Relaxed crystal structures

DyFe2Al2B (P4/mmm), relaxed in r2SCAN:
{"group": "P4/mmm", "cell": {"a": 3.995, "c": 5.485}, "sites": [["Dy", "1a", 0, 0, 0], ["Fe", "2e", 0, 0.5, 0.5], ["Al", "2h", 0.5, 0.5, 0.2392], ["B", "1b", 0, 0, 0.5]]}

GdOs2Al2B (P4/mmm), relaxed in r2SCAN:
{"group": "P4/mmm", "cell": {"a": 4.2, "c": 5.475}, "sites": [["Gd", "1a", 0, 0, 0], ["Os", "2e", 0, 0.5, 0.5], ["Al", "2h", 0.5, 0.5, 0.2379], ["B", "1b", 0, 0, 0.5]]}

LaFe2Al2B (P4/mmm), relaxed in r2SCAN:
{"group": "P4/mmm", "cell": {"a": 4.063, "c": 5.776}, "sites": [["La", "1a", 0, 0, 0], ["Fe", "2e", 0, 0.5, 0.5], ["Al", "2h", 0.5, 0.5, 0.2507], ["B", "1b", 0, 0, 0.5]]}

FeAlB (Pmma), relaxed in r2SCAN:
{"group": "Pmma", "cell": {"a": 9.947, "b": 3.045, "c": 5.765}, "sites": [["Fe", "2e", 0.25, 0, 0.184], ["Fe", "4i", 0.1201, 0, 0.5727], ["Al", "2f", 0.25, 0.5, 0.8455], ["Al", "4j", 0.0522, 0.5, 0.2408], ["B", "2f", 0.25, 0.5, 0.4432], ["B", "4i", 0.0814, 0, 0.9455]]}
